Relaxed structures: I4/mmm In(110) on Fd-3m LaMg2(100)

13 cells of In(110) on 4 of LaMg2(100), with [1-1-5] along [011]; the film is strained by +3.9% and +2.9% in the plane and −5.2% along its normal. The learned potential PET-MAD placed the film on the substrate, for up to three pairs of terminations. DFT then relaxed up to 6 Å on each side of the interface, with the rest of the substrate held and the rest of the film rigid, and the same atoms of each slab alone.

The interface (In65La24Mg48), relaxed in r2SCAN+rVV10:
137
Lattice="12.3869 0 0 0 12.3869 0 0 0 35.84" pbc="T T F"
Mg 1.531 0.002 6.895
Mg 4.656 -0.001 6.896
Mg 7.725 0.002 6.895
Mg 10.85 -0.001 6.896
Mg 1.531 6.196 6.895
Mg 4.656 6.193 6.896
Mg 7.725 6.196 6.895
Mg 10.85 6.193 6.896
La 6.184 3.093 7.939
La 12.378 3.093 7.939
La 6.184 9.287 7.939
La 12.378 9.287 7.939
Mg 3.096 1.57 8.947
Mg 9.29 1.57 8.947
Mg 3.092 4.625 8.945
Mg 9.286 4.625 8.945
Mg 3.096 7.764 8.947
Mg 9.29 7.764 8.947
Mg 3.092 10.818 8.945
Mg 9.286 10.818 8.945
La 6.188 0.003 9.915
La 12.381 0.003 9.915
La 6.188 6.197 9.915
La 12.381 6.197 9.915
Mg 1.549 3.096 11.119
Mg 4.645 3.099 11.115
Mg 7.743 3.096 11.119
Mg 10.838 3.099 11.115
Mg 1.549 9.29 11.119
Mg 4.645 9.293 11.115
Mg 7.743 9.29 11.119
Mg 10.838 9.293 11.115
La 3.097 0 12.179
La 9.29 0 12.179
La 3.097 6.193 12.179
La 9.29 6.193 12.179
Mg 0 1.548 13.274
Mg 6.193 1.548 13.274
Mg 0 4.645 13.274
Mg 6.193 4.645 13.274
Mg 0 7.742 13.274
Mg 6.193 7.742 13.274
Mg 0 10.838 13.274
Mg 6.193 10.838 13.274
La 3.099 3.095 14.312
La 9.289 3.101 14.312
La 3.094 9.293 14.311
La 9.293 9.293 14.311
Mg 1.528 0.016 15.478
Mg 4.665 0.011 15.479
Mg 7.724 0.012 15.488
Mg 10.85 0.008 15.484
Mg 1.537 6.192 15.484
Mg 4.664 6.188 15.486
Mg 7.724 6.186 15.48
Mg 10.857 6.183 15.478
La 0.002 9.291 16.53
La 6.195 3.1 16.605
La 12.38 3.103 16.584
La 6.192 9.293 16.571
Mg 3.108 7.787 17.543
Mg 9.28 10.8 17.541
Mg 3.111 1.496 17.649
Mg 9.295 7.759 17.557
Mg 3.091 10.83 17.557
Mg 9.276 1.494 17.692
Mg 3.115 4.71 17.688
Mg 9.28 4.711 17.662
La 6.203 0.015 19.123
La 12.366 0.033 19.105
La 0.018 6.176 19.119
La 6.194 6.189 19.113
In 1.496 3.056 19.501
In 10.891 3.154 19.525
In 4.698 3.071 19.56
In 7.685 3.13 19.558
In 1.453 9.302 19.599
In 10.939 9.287 19.597
In 7.661 9.233 19.659
In 4.721 9.362 19.657
In 9.311 6.661 20.321
In 3.137 6.763 20.298
In 9.258 11.81 20.297
In 3.078 11.972 20.302
In 10.82 1.433 21.879
In 1.57 4.743 21.877
In 7.597 4.876 22.029
In 4.781 1.337 22.054
In 1.531 1.466 22.122
In 7.863 1.559 22.05
In 4.535 4.644 22.055
In 10.849 4.773 22.146
In 0.168 7.605 22.149
In 12.305 10.993 22.111
In 5.859 7.694 22.172
In 6.547 10.901 22.19
In 9.497 9.1 22.399
In 2.941 9.534 22.363
In 6.645 0.779 24.635
In 11.409 1.732 24.635
In 3.787 2.685 24.635
In 8.551 3.638 24.635
In 0.928 4.59 24.635
In 5.692 5.543 24.635
In 10.457 6.496 24.635
In 2.834 7.449 24.635
In 7.598 8.402 24.635
In 12.362 9.354 24.635
In 4.74 10.307 24.635
In 9.504 11.26 24.635
In 1.881 12.213 24.635
In 4.264 0.297 26.847
In 9.028 1.25 26.847
In 1.406 2.203 26.847
In 6.17 3.156 26.847
In 10.934 4.109 26.847
In 3.311 5.061 26.847
In 8.075 6.014 26.847
In 0.453 6.967 26.847
In 5.217 7.92 26.847
In 9.981 8.873 26.847
In 2.358 9.826 26.847
In 7.123 10.778 26.847
In 11.887 11.731 26.847
In 6.646 0.778 29.061
In 11.411 1.731 29.061
In 3.788 2.683 29.061
In 8.552 3.636 29.061
In 0.93 4.589 29.061
In 5.694 5.542 29.061
In 10.458 6.495 29.061
In 2.835 7.448 29.061
In 7.599 8.4 29.061
In 12.364 9.353 29.061
In 4.741 10.306 29.061
In 9.505 11.259 29.061
In 1.882 12.212 29.061

The strained slab of I4/mmm In(110) alone (In65), relaxed in r2SCAN+rVV10:
65
Lattice="12.3869 0 0 0 12.3869 0 0 0 22.4" pbc="T T F"
In 6.764 1.276 6.771
In 11.484 1.54 6.809
In 4.087 3.049 6.764
In 8.64 3.901 6.809
In 1.145 4.427 6.806
In 5.821 5.807 6.791
In 10.847 6.233 6.771
In 2.926 7.373 6.823
In 7.294 8.812 6.763
In 0.161 9.012 6.763
In 4.444 10.258 6.804
In 9.142 11.537 6.791
In 1.643 11.889 6.803
In 4.281 0.458 8.819
In 9.931 8.927 8.763
In 1.498 2.079 8.997
In 8.236 6.23 8.976
In 11.756 11.591 9.025
In 9.078 1.383 9.105
In 11.061 4.056 9.087
In 3.37 5.12 9.121
In 5.249 7.997 9.143
In 6.993 10.99 9.097
In 6.272 3.369 9.163
In 0.518 6.952 9.16
In 2.355 9.837 9.19
In 6.695 0.844 11.25
In 11.459 1.797 11.25
In 3.836 2.749 11.25
In 8.601 3.702 11.25
In 0.978 4.655 11.25
In 5.742 5.608 11.25
In 10.506 6.561 11.25
In 2.884 7.514 11.25
In 7.648 8.466 11.25
In 0.025 9.419 11.25
In 4.789 10.372 11.25
In 9.554 11.325 11.25
In 1.931 12.278 11.25
In 4.314 0.362 13.462
In 9.078 1.315 13.462
In 1.455 2.268 13.462
In 6.22 3.221 13.462
In 10.984 4.173 13.462
In 3.361 5.126 13.462
In 8.125 6.079 13.462
In 0.503 7.032 13.462
In 5.267 7.985 13.462
In 10.031 8.938 13.462
In 2.408 9.89 13.462
In 7.172 10.843 13.462
In 11.937 11.796 13.462
In 6.696 0.843 15.676
In 11.46 1.795 15.676
In 3.838 2.748 15.676
In 8.602 3.701 15.676
In 0.979 4.654 15.676
In 5.743 5.607 15.676
In 10.508 6.559 15.676
In 2.885 7.512 15.676
In 7.649 8.465 15.676
In 0.026 9.418 15.676
In 4.79 10.371 15.676
In 9.555 11.324 15.676
In 1.932 12.277 15.676

The interface (In65La24Mg48), relaxed in r2SCAN+rVV10:
137
Lattice="12.3869 0 0 0 12.3869 0 0 0 35.84" pbc="T T F"
Mg 4.965 6.186 6.634
Mg 11.158 6.186 6.634
Mg 4.965 12.379 6.634
Mg 11.158 12.379 6.634
La 0.02 3.088 7.647
La 6.214 3.088 7.647
La 0.02 9.282 7.647
La 6.214 9.282 7.647
Mg 3.111 1.541 8.557
Mg 9.304 1.541 8.557
Mg 3.111 4.647 8.556
Mg 9.304 4.647 8.556
Mg 3.111 7.735 8.557
Mg 9.304 7.735 8.557
Mg 3.111 10.841 8.556
Mg 9.304 10.841 8.556
La 6.163 0.003 9.618
La 12.356 0.003 9.618
La 6.163 6.196 9.618
La 12.356 6.196 9.618
Mg 1.559 3.096 10.752
Mg 4.645 3.097 10.758
Mg 7.752 3.096 10.752
Mg 10.838 3.097 10.758
Mg 1.559 9.29 10.752
Mg 4.645 9.291 10.758
Mg 7.752 9.29 10.752
Mg 10.838 9.291 10.758
La 3.091 -0.001 11.872
La 9.285 -0.001 11.872
La 3.091 6.192 11.872
La 9.285 6.192 11.872
Mg 0 1.548 12.906
Mg 6.193 1.548 12.906
Mg 0 4.645 12.906
Mg 6.193 4.645 12.906
Mg 0 7.742 12.906
Mg 6.193 7.742 12.906
Mg 0 10.838 12.906
Mg 6.193 10.838 12.906
La 3.107 3.096 13.992
La 9.258 3.115 13.988
La 3.111 9.278 13.987
La 9.274 9.297 14.003
Mg 1.575 6.203 15.042
Mg 4.672 6.197 15.133
Mg 7.696 6.207 15.135
Mg 10.797 6.21 15.062
Mg 1.513 12.379 15.146
Mg 4.655 12.38 15.139
Mg 7.715 12.366 15.158
Mg 10.834 12.373 15.154
La 12.361 3.073 16.112
La 6.136 3.069 16.199
La 6.181 9.308 16.237
La 12.316 9.333 16.185
Mg 9.255 1.583 17.195
Mg 3.15 4.639 17.2
Mg 9.2 4.652 17.212
Mg 3.144 7.752 17.224
Mg 3.114 10.806 17.231
Mg 3.084 1.51 17.281
Mg 9.236 7.759 17.276
Mg 9.271 10.878 17.424
La 0.05 6.143 18.141
La 12.384 0.036 18.82
La 6.238 6.184 18.98
La 6.235 12.353 18.98
In 1.392 3.152 19.059
In 1.415 9.334 19.12
In 7.533 3.036 19.184
In 7.496 9.287 19.224
Mg 10.743 3.146 19.297
Mg 4.493 3.068 19.443
Mg 10.825 9.141 19.471
Mg 4.491 9.261 19.575
In 3.048 6.207 19.822
In 9.334 0.487 19.922
In 9.66 6.127 19.869
In 3.161 12.176 19.884
In 12.341 4.582 21.23
In 0.508 7.464 21.157
In 7.501 4.567 21.71
In 7.819 7.676 21.729
In 11.067 11.124 21.761
In 5.126 1.548 21.926
In 2.241 2.606 21.901
In 8.056 10.82 21.889
In 4.642 4.694 21.971
In 11.337 1.815 22.055
In 1.371 12.158 22.15
In 4.949 7.757 22.201
In 2.437 9.44 22.186
In 5.119 10.964 22.178
In 8.089 1.647 22.451
In 10.533 8.35 22.466
In 10.025 4.905 22.992
In 2.107 5.806 22.991
In 0.771 0.559 24.845
In 5.535 1.512 24.845
In 10.299 2.465 24.845
In 2.676 3.418 24.845
In 7.441 4.37 24.845
In 12.205 5.323 24.845
In 4.582 6.276 24.845
In 9.346 7.229 24.845
In 1.724 8.182 24.845
In 6.488 9.135 24.845
In 11.252 10.087 24.845
In 3.629 11.04 24.845
In 8.393 11.993 24.845
In 10.777 0.077 27.058
In 3.154 1.03 27.058
In 7.918 1.983 27.058
In 0.295 2.936 27.058
In 5.059 3.889 27.058
In 9.824 4.841 27.058
In 2.201 5.794 27.058
In 6.965 6.747 27.058
In 11.729 7.7 27.058
In 4.107 8.653 27.058
In 8.871 9.606 27.058
In 1.248 10.559 27.058
In 6.012 11.511 27.058
In 0.772 0.558 29.271
In 5.536 1.511 29.271
In 10.3 2.463 29.271
In 2.678 3.416 29.271
In 7.442 4.369 29.271
In 12.206 5.322 29.271
In 4.583 6.275 29.271
In 9.347 7.228 29.271
In 1.725 8.18 29.271
In 6.489 9.133 29.271
In 11.253 10.086 29.271
In 3.63 11.039 29.271
In 8.395 11.992 29.271

The interface (In65La24Mg48), relaxed in r2SCAN+rVV10:
137
Lattice="12.3869 0 0 0 12.3869 0 0 0 35.84" pbc="T T F"
La 3.102 3.091 6.773
La 9.295 3.091 6.773
La 3.102 9.284 6.773
La 9.295 9.284 6.773
Mg 1.529 6.189 7.542
Mg 4.658 6.191 7.538
Mg 7.722 6.189 7.542
Mg 10.851 6.191 7.538
Mg 1.529 12.383 7.542
Mg 4.658 12.384 7.538
Mg 7.722 12.383 7.542
Mg 10.851 12.384 7.538
La 0 3.091 8.589
La 6.193 3.091 8.589
La 0 9.284 8.589
La 6.193 9.284 8.589
Mg 3.101 1.547 9.738
Mg 9.295 1.547 9.738
Mg 3.099 4.644 9.736
Mg 9.292 4.644 9.736
Mg 3.101 7.74 9.738
Mg 9.295 7.74 9.738
Mg 3.099 10.838 9.736
Mg 9.292 10.838 9.736
La 6.191 0.003 10.817
La 12.384 0.003 10.817
La 6.191 6.196 10.817
La 12.384 6.196 10.817
Mg 1.548 3.097 11.886
Mg 4.645 3.097 11.886
Mg 7.742 3.097 11.886
Mg 10.838 3.097 11.886
Mg 1.548 9.29 11.886
Mg 4.645 9.29 11.886
Mg 7.742 9.29 11.886
Mg 10.838 9.29 11.886
La 3.097 0 12.981
La 9.29 0 12.981
La 3.097 6.193 12.981
La 9.29 6.193 12.981
Mg 6.176 1.548 14.073
Mg 0.004 1.552 14.105
Mg 0.034 4.629 14.098
Mg 6.177 4.611 14.078
Mg 6.18 7.735 14.068
Mg 0.036 7.768 14.117
Mg 0.017 10.828 14.129
Mg 6.19 10.82 14.077
La 9.288 3.053 15.123
La 9.303 9.332 15.097
La 3.081 3.081 15.248
La 3.099 9.25 15.17
Mg 7.773 6.18 16.125
Mg 10.828 6.219 16.11
Mg 4.639 0.003 16.201
Mg 7.765 0.007 16.218
Mg 4.627 6.147 16.255
Mg 1.539 12.372 16.295
Mg 10.798 12.384 16.262
Mg 1.579 6.186 16.36
La 6.147 3.021 17.384
La 12.334 3.102 17.408
La 6.318 9.207 17.384
La 0.101 9.361 17.674
Mg 9.26 4.626 18.209
Mg 9.465 7.796 18.263
Mg 3.383 10.762 18.28
Mg 9.229 10.79 18.418
Mg 3.314 7.807 18.529
Mg 2.824 1.499 18.577
Mg 9.176 1.616 18.65
Mg 3.198 4.574 18.74
In 6.293 6.041 18.771
In 12.066 6.106 18.791
In 6.324 12.28 18.865
In 11.892 0.211 19.053
In 4.994 2.279 20.375
In 7.626 3.733 20.415
In 7.584 8.223 20.382
In 1.087 3.19 20.532
In 5.122 9.821 20.457
In 1.567 11.036 20.494
In 1.088 7.932 20.602
In 10.634 9.414 20.607
In 10.662 4.338 20.843
In 4.159 6.529 21.127
In 8.708 11.995 21.142
In 10.836 1.589 21.87
In 4.386 12.163 22.073
In 9.891 6.938 22.192
In 6.869 5.909 22.25
In 1.641 1.038 22.537
In 3.539 3.872 22.547
In 6.938 1.853 22.642
In 0.675 5.728 22.56
In 3.01 8.954 22.653
In 7.423 9.809 22.849
In 12.122 10.625 22.823
In 11.791 0.657 24.75
In 4.169 1.61 24.75
In 8.933 2.563 24.75
In 1.31 3.516 24.75
In 6.074 4.469 24.75
In 10.839 5.421 24.75
In 3.216 6.374 24.75
In 7.98 7.327 24.75
In 0.358 8.28 24.75
In 5.122 9.233 24.75
In 9.886 10.186 24.75
In 2.263 11.138 24.75
In 7.027 12.091 24.75
In 9.411 0.176 26.963
In 1.788 1.128 26.963
In 6.552 2.081 26.963
In 11.316 3.034 26.963
In 3.693 3.987 26.963
In 8.458 4.94 26.963
In 0.835 5.893 26.963
In 5.599 6.845 26.963
In 10.363 7.798 26.963
In 2.741 8.751 26.963
In 7.505 9.704 26.963
In 12.269 10.657 26.963
In 4.646 11.61 26.963
In 11.793 0.656 29.176
In 4.17 1.609 29.176
In 8.934 2.562 29.176
In 1.312 3.514 29.176
In 6.076 4.467 29.176
In 10.84 5.42 29.176
In 3.217 6.373 29.176
In 7.981 7.326 29.176
In 0.359 8.279 29.176
In 5.123 9.231 29.176
In 9.887 10.184 29.176
In 2.264 11.137 29.176
In 7.029 12.09 29.176
